Relaxed structures from a DFT study of interstitial C near the interface of SiO2 on 4H-SiC(1-100)

They can include metastable forms and reference structures, such as a clean host or a free molecule. Learned potentials proposed many of the starting structures, and made any amorphous part.

A periodic cell (C81H4O69Si112, charge +2), relaxed in HSE06:
266
Lattice="12.3112 0 0 0 10.0772 0 -0.1149 0.7693 25.09" pbc="T T T"
C 4.611 7.186 0.148
Si 7.625 5.164 0.174
Si 4.53 5.274 0.157
C 7.768 7.068 0.193
C 1.493 7.177 0.234
H 3.04 10.021 0.169
Si 10.748 5.139 0.333
Si 1.481 5.288 0.298
C 10.744 7.031 0.36
C 6.077 4.571 1.045
Si 6.17 7.766 1.038
Si 12.295 2.643 1.146
Si 6.101 2.687 1.127
Si 3.029 2.78 1.103
C 9.154 4.536 1.121
Si 3.061 7.755 1.112
Si 9.189 2.691 1.219
C 12.297 4.529 1.159
C 3.037 4.672 1.171
Si 9.218 7.752 1.189
Si 12.283 7.754 1.169
C 3.047 9.623 1.194
C 6.172 9.649 1.158
C 9.196 9.648 1.181
C 12.236 9.632 1.193
Si 1.5 0.188 2.025
Si 4.598 0.197 2.005
C 1.531 2.079 2.018
C 4.553 2.095 1.994
Si 7.669 0.184 2.077
Si 10.726 0.181 2.087
C 7.637 2.079 2.063
C 10.746 2.075 2.071
Si 6.113 5.213 2.848
C 6.153 7.111 2.847
Si 3.043 5.247 2.92
Si 9.186 5.207 2.892
Si 12.272 5.196 2.916
C 3.056 7.133 2.911
C 9.211 7.102 2.946
C 12.284 7.095 2.935
Si 1.508 2.698 3.787
Si 4.572 2.701 3.772
Si 7.658 2.698 3.809
Si 10.743 2.699 3.822
C 1.498 4.587 3.801
C 4.587 4.593 3.784
C 7.649 4.586 3.781
C 10.726 4.587 3.811
Si 1.512 7.744 3.8
Si 4.607 7.748 3.756
Si 7.668 7.732 3.792
Si 10.75 7.728 3.823
C 1.5 9.629 3.813
C 4.599 9.634 3.797
C 7.673 9.618 3.843
C 10.738 9.616 3.852
Si 3.048 0.174 4.671
Si 6.128 0.178 4.684
Si 9.207 0.178 4.722
Si 12.282 0.18 4.707
C 3.043 2.069 4.677
C 6.115 2.072 4.676
C 9.2 2.076 4.716
C 12.284 2.078 4.704
Si 1.466 5.223 5.542
Si 4.58 5.23 5.532
Si 7.684 5.224 5.537
Si 10.732 5.223 5.581
C 1.507 7.114 5.595
C 4.6 7.12 5.562
C 7.672 7.112 5.583
C 10.746 7.112 5.607
Si 3.021 2.684 6.428
Si 6.14 2.679 6.427
C 3.01 4.583 6.399
C 6.129 4.577 6.416
Si 3.056 7.741 6.448
Si 6.137 7.746 6.443
Si 9.212 2.701 6.48
Si 12.272 2.701 6.467
C 9.198 4.593 6.486
C 12.264 4.594 6.49
Si 9.212 7.743 6.479
Si 12.279 7.742 6.489
C -0.029 9.628 6.493
C 3.041 9.619 6.467
C 6.14 9.622 6.472
C 9.214 9.63 6.503
C 4.588 2.031 7.277
Si 4.59 10.207 7.324
C 1.499 2.076 7.352
C 7.661 2.08 7.357
C 10.751 2.087 7.392
Si 1.505 10.255 7.364
Si 7.678 10.259 7.364
Si 10.754 10.265 7.387
Si 2.869 5.264 8.095
Si 6.289 5.28 8.099
C 6.151 7.115 8.243
Si 9.225 5.234 8.264
Si 12.244 5.229 8.268
C -0.033 7.119 8.286
C 3.064 7.109 8.262
C 9.214 7.124 8.268
C 4.514 4.465 8.719
Si 4.59 2.465 9.036
Si 1.481 2.689 9.114
Si 7.674 2.704 9.12
C 7.65 4.601 9.134
C 4.603 9.607 9.131
C 7.685 9.642 9.147
Si 10.757 2.709 9.175
C 1.495 4.588 9.15
C 10.731 4.604 9.212
Si 4.628 7.711 9.162
Si 1.507 7.75 9.157
Si 7.694 7.76 9.16
Si 10.737 7.755 9.182
C 1.508 9.631 9.154
C 10.764 9.642 9.173
C 3.051 2.048 9.925
C 4.753 4.768 9.899
C 6.114 2.098 9.991
C 9.2 2.084 10.017
Si 3.053 10.208 10.026
Si 6.149 10.262 10.012
Si 9.23 10.277 10.048
C -0.007 2.103 10.104
Si -0.02 10.273 10.088
Si 1.502 5.261 10.935
Si 7.668 5.264 10.908
C 1.534 7.143 10.94
C 7.689 7.157 10.947
Si 10.74 5.264 11.015
C 4.686 7.17 11.014
C 10.721 7.156 10.987
Si 3.056 2.706 11.638
Si 4.738 5.38 11.573
Si 6.088 2.697 11.786
Si 9.236 2.688 11.787
C 3.029 4.603 11.834
C 9.158 4.568 11.801
Si 3.092 7.733 11.817
Si -0.031 7.774 11.815
C 3.083 9.594 11.815
C 6.159 9.722 11.78
C 9.241 9.703 11.836
Si -0.003 2.762 11.92
C -0.024 4.66 11.929
Si 9.196 7.832 11.886
Si 6.225 7.871 11.87
C -0.005 9.636 11.884
C 6.313 4.571 12.064
C 4.524 2.115 12.624
C 1.622 2.069 12.655
C 7.646 2.126 12.661
C 10.754 2.096 12.709
Si 1.569 10.241 12.712
Si 4.605 10.3 12.679
Si 7.689 10.341 12.689
Si 10.779 10.301 12.802
O 8.831 4.907 13.186
O 3.28 6.904 13.247
O 12.223 7.106 13.306
O 6.404 7.525 13.479
O 8.977 7.563 13.504
Si 2.904 5.343 13.563
Si 0.027 5.515 13.641
H 10.681 2.489 13.733
Si 7.325 4.408 13.665
O 2.112 2.569 13.929
O 7.438 2.787 13.938
H 4.649 9.834 14.077
Si 3.749 2.795 14.165
O 1.747 9.733 14.229
O 7.64 9.731 14.193
O 1.491 5.275 14.279
O 3.981 4.428 14.362
Si 7.685 8.106 14.368
O 10.834 9.835 14.36
O 11.324 5.079 14.801
O 6.766 5.095 14.968
O 4.185 2.092 15.511
O 2.803 7.758 15.736
Si 1.769 9.014 15.685
O 7.675 7.821 15.947
O 0.243 8.531 15.942
Si 11.196 9.421 15.899
Si 11.288 4.672 16.378
O 5.069 6.424 16.415
O 10.991 3.086 16.454
Si 6.11 5.181 16.455
O 9.963 8.683 16.59
O 11.526 0.625 16.791
Si 3.996 7.544 16.835
O 2.286 10.107 16.763
Si 4.177 2.852 16.954
O 5.466 3.797 16.971
O 2.929 3.867 17.088
O 0.407 4.932 17.127
O 10.055 5.432 17.063
O 4.626 9.043 17.09
Si 8.531 8.364 17.267
O 7.347 5.33 17.425
Si 11.683 2.038 17.479
O 0.919 2.437 17.699
Si 3.591 10.154 17.741
Si 1.502 3.94 17.834
O 4.165 1.58 17.952
O 7.786 9.646 17.965
Si 8.789 5.548 18.067
O 3.268 7.109 18.213
O 8.726 7.164 18.366
O 11.028 2.139 18.938
O 8.916 4.37 19.183
O 3.191 9.589 19.2
O 1.784 4.349 19.363
Si 8.015 10.212 19.507
Si 3.336 8.01 19.564
O 9.585 9.795 19.63
O 7.886 1.792 19.786
O 4.813 7.767 20.152
Si 8.56 3.245 20.333
O 11.693 8.163 20.348
Si 11.277 2.159 20.54
O 2.078 7.601 20.459
O 7.005 9.318 20.463
Si 10.671 9.376 20.746
Si 1.194 4.343 20.868
O 0.194 3.085 21.013
O 11.534 10.719 21.05
O 9.901 2.781 21.113
O 0.384 5.74 21.063
Si 0.607 7.344 21.064
Si 6.109 8.069 21.061
O 6.935 6.681 21.239
O 7.775 4.178 21.442
O 2.432 4.145 21.93
O 9.678 8.971 21.947
Si 7.792 5.645 22.157
O 9.23 6.42 22.362
O 5.495 8.349 22.525
O 0.624 7.897 22.571
Si 9.372 7.887 23.065
O 2.937 8.968 23.121
Si 2.743 4.502 23.473
Si 1.407 8.791 23.635
Si 4.476 8.93 23.603
O 4.091 5.412 23.747
O 7.301 5.468 23.71
O 0.771 10.3 23.693
O 4.963 10.493 23.747
O 7.648 0.895 23.865
O 10.493 0.86 23.898
O 1.46 5.412 23.9
O 8.005 8.24 23.919
H 10.681 5.489 24.015
O 10.645 8.113 24.051
Si 6.173 1.114 24.548
Si 11.981 1.031 24.559
Si 9.071 1.201 24.598
O 2.859 3.259 24.557
O 5.962 2.721 24.747
O -0.098 2.647 24.767
O 9.084 2.82 24.816

A periodic cell (C81H4O69Si112, charge +1, net moment 1 μB), relaxed in HSE06:
266
Lattice="12.3112 0 0 0 10.0772 0 -0.1149 0.7693 25.09" pbc="T T T"
Si 7.616 5.17 0.182
Si 4.522 5.282 0.167
C 7.759 7.075 0.194
C 1.485 7.184 0.237
C 4.603 7.195 0.152
H 3.033 10.029 0.173
Si 10.732 5.146 0.342
Si 1.472 5.295 0.305
C 10.734 7.038 0.362
Si 6.161 7.774 1.046
Si 12.284 2.649 1.149
Si 6.09 2.696 1.138
Si 3.02 2.787 1.113
C 9.14 4.543 1.133
C 6.068 4.58 1.052
Si 3.053 7.763 1.121
Si 9.176 2.699 1.23
C 12.285 4.534 1.155
C 3.029 4.679 1.178
Si 9.208 7.76 1.193
Si 12.273 7.761 1.174
C 3.038 9.631 1.197
C 12.226 9.638 1.194
C 6.163 9.658 1.163
C 9.185 9.655 1.185
Si 1.491 0.193 2.03
Si 4.588 0.206 2.015
C 1.519 2.085 2.018
C 4.544 2.105 2.002
Si 7.659 0.194 2.088
Si 10.716 0.187 2.093
C 7.624 2.09 2.074
C 10.735 2.082 2.073
C 6.146 7.12 2.849
Si 6.102 5.221 2.864
Si 9.169 5.216 2.909
Si 12.26 5.201 2.916
Si 3.035 5.254 2.933
C 3.049 7.14 2.914
C 9.202 7.111 2.945
C 12.275 7.101 2.934
Si 1.497 2.702 3.791
Si 4.561 2.713 3.787
Si 7.642 2.711 3.828
Si 10.731 2.704 3.828
C 1.483 4.591 3.792
C 4.58 4.604 3.8
C 7.631 4.598 3.804
C 10.714 4.592 3.808
Si 1.503 7.748 3.805
Si 7.661 7.741 3.798
Si 10.741 7.734 3.826
Si 4.601 7.756 3.767
C 1.49 9.633 3.813
C 4.591 9.644 3.8
C 7.661 9.631 3.847
C 10.727 9.622 3.853
Si 3.038 0.177 4.678
Si 6.117 0.203 4.695
Si 9.197 0.186 4.728
Si 12.272 0.183 4.712
C 3.029 2.07 4.676
C 6.1 2.099 4.697
C 9.19 2.084 4.719
C 12.273 2.08 4.703
Si 1.454 5.223 5.537
Si 4.574 5.239 5.564
Si 7.653 5.233 5.575
Si 10.721 5.227 5.58
C 1.5 7.114 5.59
C 4.601 7.132 5.565
C 7.67 7.122 5.58
C 10.741 7.116 5.603
Si 3.013 2.683 6.433
C 2.989 4.58 6.372
Si 6.146 7.779 6.437
Si 6.111 2.706 6.47
Si 9.2 2.71 6.488
Si 12.262 2.702 6.471
C 6.098 4.611 6.503
C 9.193 4.602 6.485
C 12.251 4.592 6.481
Si 3.053 7.734 6.455
Si 9.209 7.75 6.482
Si 12.274 7.739 6.489
C 3.032 9.613 6.465
C 6.133 9.647 6.464
C 9.206 9.638 6.503
C 12.273 9.627 6.492
C 4.562 2.023 7.289
Si 4.578 10.212 7.328
C 1.485 2.068 7.352
C 7.651 2.092 7.36
C 10.74 2.089 7.393
Si 1.498 10.246 7.367
Si 7.669 10.275 7.368
Si 10.747 10.267 7.39
Si 2.854 5.221 8.088
Si 6.319 5.379 8.194
C 6.201 7.212 8.215
Si 9.246 5.237 8.264
Si 12.232 5.219 8.265
C -0.034 7.107 8.278
C 3.072 7.081 8.251
C 9.227 7.13 8.266
C 4.181 4.254 8.903
Si 4.496 2.445 9.069
Si 1.46 2.666 9.123
Si 7.653 2.717 9.123
C 1.45 4.567 9.138
C 7.715 4.609 9.132
Si 1.515 7.722 9.145
C 1.493 9.598 9.146
C 4.591 9.599 9.126
Si 10.744 2.708 9.181
C 10.735 4.6 9.213
Si 4.644 7.699 9.153
Si 7.715 7.791 9.158
Si 10.745 7.752 9.181
C 10.758 9.639 9.172
C 7.69 9.664 9.15
C 5.081 4.975 9.522
C 2.982 1.952 9.953
C 6.08 2.097 9.975
C 9.187 2.089 10.021
Si 3.032 10.158 10.034
Si 6.135 10.264 10.006
Si 9.228 10.287 10.05
C -0.029 2.085 10.106
Si -0.024 10.258 10.085
Si 1.523 5.236 10.91
Si 7.696 5.251 10.898
C 1.543 7.121 10.927
C 7.699 7.152 10.938
Si 10.753 5.256 11.018
C 10.731 7.15 10.986
C 4.693 7.162 10.992
Si 4.788 5.311 11.311
Si 3.055 2.683 11.623
C 3.088 4.583 11.748
Si 6.087 2.69 11.76
Si 9.235 2.687 11.792
C 9.174 4.567 11.812
Si 3.111 7.702 11.807
Si -0.013 7.757 11.807
C 3.081 9.558 11.821
C 6.161 9.704 11.772
C 9.244 9.699 11.834
Si 0.002 2.748 11.921
C -0.007 4.645 11.917
Si 6.218 7.847 11.857
Si 9.201 7.827 11.877
C -0.002 9.621 11.882
C 6.318 4.559 12.016
C 4.527 2.091 12.609
C 1.629 2.056 12.66
C 7.641 2.12 12.652
C 10.756 2.086 12.711
Si 1.576 10.226 12.705
Si 4.606 10.28 12.666
Si 7.683 10.336 12.678
Si 10.782 10.292 12.795
O 8.82 4.901 13.195
O 3.284 6.894 13.239
O -0.057 7.091 13.302
Si 2.971 5.313 13.482
O 6.413 7.516 13.473
O 8.989 7.561 13.5
Si 7.295 4.407 13.628
Si 0.078 5.497 13.618
H 10.683 2.476 13.735
O 2.124 2.537 13.941
O 7.413 2.787 13.924
Si 3.764 2.773 14.146
H 4.651 9.82 14.067
O 1.552 5.229 14.21
O 1.736 9.729 14.231
O 7.644 9.727 14.187
O 4.011 4.399 14.333
Si 7.69 8.102 14.351
O 10.839 9.828 14.36
O 11.38 5.079 14.798
O 6.75 5.093 14.943
O 4.199 2.08 15.505
O 2.804 7.752 15.739
Si 1.771 9.008 15.678
O 7.683 7.821 15.937
Si 11.202 9.42 15.894
O 0.247 8.527 15.955
Si 11.318 4.677 16.368
Si 6.117 5.172 16.432
O 5.077 6.415 16.428
O 11.012 3.092 16.453
O 9.97 8.691 16.599
O 11.534 0.626 16.788
Si 3.998 7.535 16.831
O 2.292 10.103 16.759
Si 4.193 2.843 16.939
O 5.48 3.79 16.969
O 2.946 3.859 17.094
O 0.431 4.932 17.134
O 10.085 5.436 17.06
O 4.632 9.033 17.092
Si 8.531 8.362 17.254
O 7.371 5.315 17.387
Si 11.696 2.039 17.474
O 0.931 2.435 17.711
Si 3.599 10.151 17.73
Si 1.522 3.936 17.836
O 4.179 1.574 17.945
Si 8.802 5.545 18.044
O 7.787 9.642 17.965
O 3.269 7.107 18.213
O 8.725 7.159 18.353
O 11.034 2.138 18.933
O 8.919 4.372 19.17
O 3.196 9.592 19.194
O 1.8 4.346 19.369
Si 8.015 10.213 19.503
Si 3.336 8.014 19.558
O 9.585 9.8 19.632
O 7.887 1.795 19.782
O 4.812 7.771 20.153
Si 8.561 3.252 20.323
O 11.693 8.169 20.35
Si 11.278 2.164 20.534
O 2.079 7.612 20.457
O 7.004 9.322 20.465
Si 10.67 9.382 20.748
Si 1.199 4.347 20.868
O 11.533 0.648 21.05
O 0.194 3.091 21.009
O 9.902 2.788 21.105
O 0.389 5.745 21.057
Si 0.609 7.351 21.064
Si 6.104 8.077 21.066
O 6.927 6.687 21.247
O 7.778 4.187 21.434
O 2.43 4.151 21.939
O 9.677 8.977 21.949
Si 7.79 5.651 22.161
O 9.227 6.43 22.356
O 5.485 8.362 22.526
O 0.624 7.901 22.571
Si 9.367 7.894 23.068
O 2.929 8.98 23.126
Si 2.738 4.511 23.483
Si 1.399 8.797 23.642
Si 4.468 8.94 23.611
O 7.304 5.472 23.713
O 0.755 10.304 23.693
O 4.087 5.42 23.753
O 4.956 10.502 23.75
O 7.637 0.904 23.87
O 10.48 0.87 23.901
O 1.455 5.422 23.903
O 7.999 8.244 23.916
H 10.652 5.496 24.024
O 10.641 8.117 24.051
Si 11.969 1.036 24.564
Si 6.164 1.123 24.558
Si 9.059 1.21 24.607
O 2.853 3.267 24.563
O -0.109 2.653 24.767
O 5.953 2.73 24.755
O 9.069 2.829 24.824

A periodic cell (C81H4O69Si112, charge +1, net moment 1 μB), relaxed in HSE06:
266
Lattice="12.3112 0 0 0 10.0772 0 -0.1149 0.7693 25.09" pbc="T T T"
Si 7.628 5.155 0.179
Si 4.532 5.264 0.162
C 7.77 7.059 0.197
C 1.495 7.168 0.238
C 4.613 7.177 0.152
H 3.042 10.009 0.172
Si 10.751 5.129 0.338
Si 1.482 5.278 0.304
C 10.746 7.021 0.364
C 6.079 4.561 1.044
Si 6.172 7.755 1.047
Si 6.103 2.675 1.13
Si 3.031 2.768 1.106
C 9.157 4.525 1.121
Si 3.063 7.744 1.122
Si 12.297 2.633 1.15
Si 9.191 2.68 1.221
C 12.299 4.519 1.162
C 3.038 4.661 1.172
Si 9.22 7.742 1.196
Si 12.284 7.744 1.177
C 3.049 9.612 1.196
C 6.174 9.638 1.16
C 9.198 9.637 1.183
C 12.238 9.622 1.195
Si 1.503 0.177 2.032
Si 4.599 0.185 2.012
C 1.532 2.069 2.017
C 4.555 2.083 1.991
Si 7.671 0.172 2.083
Si 10.728 0.171 2.092
C 7.64 2.068 2.06
C 10.747 2.065 2.071
C 6.154 7.098 2.849
Si 3.045 5.233 2.927
Si 6.115 5.199 2.854
Si 9.187 5.196 2.898
Si 12.276 5.184 2.925
C 3.057 7.12 2.914
C 9.213 7.091 2.948
C 12.287 7.084 2.939
Si 1.512 2.687 3.791
Si 4.574 2.687 3.775
Si 7.659 2.687 3.811
Si 10.744 2.688 3.826
C 1.502 4.576 3.806
C 4.588 4.579 3.783
C 7.652 4.575 3.78
C 10.727 4.576 3.813
Si 1.515 7.731 3.81
Si 4.608 7.733 3.768
Si 7.668 7.718 3.801
Si 10.751 7.717 3.83
C 1.501 9.617 3.814
C 4.6 9.62 3.798
C 7.675 9.605 3.843
C 10.74 9.606 3.853
Si 3.05 0.161 4.679
Si 6.13 0.163 4.692
Si 9.207 0.167 4.726
Si 12.284 0.17 4.712
C 3.043 2.056 4.673
C 6.119 2.056 4.668
C 9.202 2.065 4.713
C 12.286 2.067 4.702
Si 4.585 5.21 5.541
Si 7.678 5.207 5.546
Si 1.478 5.208 5.558
Si 10.733 5.213 5.588
C 1.509 7.1 5.599
C 4.6 7.103 5.565
C 7.671 7.096 5.586
C 10.747 7.102 5.609
Si 3.035 2.669 6.432
Si 6.131 2.664 6.426
C 3.02 4.569 6.409
C 6.134 4.562 6.41
Si 9.21 2.692 6.481
Si 12.276 2.694 6.469
C 9.198 4.583 6.486
C 12.267 4.585 6.49
Si -0.03 7.732 6.493
Si 3.058 7.724 6.462
Si 6.136 7.724 6.458
Si 9.209 7.732 6.484
C -0.028 9.619 6.492
C 3.04 9.6 6.465
C 6.143 9.599 6.471
C 9.215 9.62 6.501
C 4.59 1.986 7.255
C 1.501 2.068 7.347
C 7.662 2.069 7.349
Si 4.591 10.193 7.324
C 10.752 2.08 7.387
Si 1.508 10.248 7.365
Si 7.675 10.249 7.365
Si 10.754 10.259 7.387
Si 2.942 5.243 8.131
Si 6.206 5.24 8.123
Si 9.208 5.227 8.266
Si 12.255 5.224 8.271
C -0.034 7.115 8.286
C 3.066 7.104 8.273
C 6.14 7.098 8.254
C 9.21 7.118 8.269
C 4.543 4.437 8.741
Si 4.592 2.541 8.999
Si 1.49 2.692 9.112
Si 7.666 2.703 9.115
C 1.502 4.592 9.148
C 7.633 4.6 9.13
C 4.603 9.599 9.13
C 7.684 9.632 9.143
Si 10.756 2.71 9.171
C 10.729 4.604 9.205
Si 1.511 7.748 9.155
Si 4.626 7.704 9.181
Si 7.684 7.75 9.159
Si 10.734 7.752 9.179
C 1.507 9.63 9.152
C 10.763 9.64 9.17
C 3.057 2.047 9.905
C 6.115 2.088 9.967
C 9.199 2.084 10.008
C 4.696 4.534 10.033
Si 3.058 10.222 10.015
Si 6.145 10.27 10.001
Si 9.226 10.277 10.041
C -0.008 2.105 10.096
Si -0.019 10.276 10.081
Si 1.498 5.272 10.931
Si 7.656 5.271 10.904
C 1.531 7.155 10.94
Si 10.734 5.269 11.007
C 4.684 7.197 11.039
C 7.683 7.166 10.951
C 10.717 7.162 10.985
Si 4.735 5.402 11.547
Si 3.064 2.732 11.607
Si 6.077 2.734 11.748
Si 9.228 2.697 11.775
C 3.005 4.628 11.845
C 9.156 4.578 11.791
Si -0.032 7.782 11.81
Si 3.092 7.753 11.823
C 3.078 9.613 11.811
C 6.16 9.738 11.777
C 9.238 9.712 11.833
Si -0.003 2.771 11.909
C -0.033 4.669 11.925
Si 9.19 7.84 11.88
Si 6.213 7.889 11.873
C -0.007 9.645 11.882
C 6.317 4.601 12.079
C 1.625 2.087 12.638
C 4.523 2.141 12.607
C 7.635 2.146 12.646
C 10.751 2.105 12.699
Si 1.57 10.262 12.699
Si 4.604 10.327 12.663
Si 7.682 10.363 12.677
Si 10.775 10.312 12.79
O 8.848 4.91 13.184
O 3.238 6.938 13.265
O 12.214 7.115 13.304
O 6.402 7.549 13.488
O 8.978 7.576 13.504
Si 2.891 5.367 13.558
Si 0.022 5.523 13.633
H 10.675 2.501 13.721
Si 7.334 4.423 13.653
O 2.109 2.582 13.917
O 7.44 2.801 13.929
Si 3.745 2.821 14.139
H 4.646 9.868 14.065
O 1.739 9.756 14.224
O 7.647 9.755 14.188
O 1.48 5.285 14.288
O 3.967 4.452 14.367
Si 7.687 8.13 14.359
O 10.83 9.85 14.356
O 11.319 5.094 14.803
O 6.791 5.106 14.973
O 4.175 2.114 15.493
O 2.8 7.777 15.74
Si 1.768 9.033 15.672
O 7.679 7.843 15.944
O 0.245 8.548 15.943
Si 11.196 9.436 15.888
Si 11.285 4.688 16.374
Si 6.113 5.195 16.443
O 5.074 6.44 16.41
O 10.986 3.102 16.461
O 9.971 8.7 16.598
O 11.526 0.64 16.785
Si 3.999 7.56 16.826
O 2.285 10.124 16.758
Si 4.174 2.869 16.931
O 5.463 3.813 16.962
O 2.926 3.884 17.087
O 0.4 4.946 17.136
O 10.051 5.446 17.064
O 4.63 9.059 17.085
Si 8.534 8.378 17.26
O 7.335 5.345 17.438
Si 11.682 2.051 17.475
O 0.917 2.451 17.701
Si 3.593 10.172 17.728
Si 1.501 3.954 17.831
O 4.166 1.599 17.936
O 7.79 9.659 17.968
Si 8.783 5.562 18.064
O 3.277 7.124 18.209
O 8.725 7.179 18.364
O 11.029 2.14 18.938
O 8.916 4.382 19.181
O 3.199 9.608 19.192
O 1.788 4.356 19.362
Si 8.017 10.22 19.509
Si 3.341 8.029 19.556
O 9.586 9.805 19.64
O 7.887 1.801 19.787
O 4.815 7.784 20.152
Si 8.56 3.256 20.329
O 11.697 8.175 20.35
Si 11.277 2.168 20.539
O 2.081 7.621 20.451
O 7.008 9.327 20.469
Si 10.673 9.384 20.753
Si 1.199 4.351 20.866
O 0.194 3.095 21.009
O 11.534 0.652 21.056
O 9.902 2.793 21.11
O 0.392 5.75 21.056
Si 0.614 7.355 21.061
Si 6.111 8.076 21.065
O 6.936 6.686 21.237
O 7.773 4.184 21.438
O 2.434 4.148 21.93
O 9.683 8.97 21.953
Si 7.792 5.65 22.158
O 9.233 6.422 22.356
O 5.496 8.345 22.529
O 0.63 7.897 22.571
Si 9.376 7.884 23.071
O 2.94 8.962 23.126
Si 2.743 4.499 23.478
Si 1.411 8.784 23.645
Si 4.478 8.923 23.613
O 4.092 5.407 23.748
O 7.304 5.468 23.708
O 0.772 10.294 23.696
O 4.966 10.485 23.749
O 7.65 0.884 23.867
O 10.495 0.85 23.9
O 1.459 5.408 23.901
O 8.008 8.232 23.92
H 10.685 5.485 24.018
O 10.65 8.105 24.054
Si 11.983 1.022 24.566
Si 6.177 1.104 24.555
Si 9.073 1.191 24.604
O 2.859 3.253 24.554
O 5.966 2.711 24.746
O -0.097 2.638 24.767
O 9.087 2.81 24.815
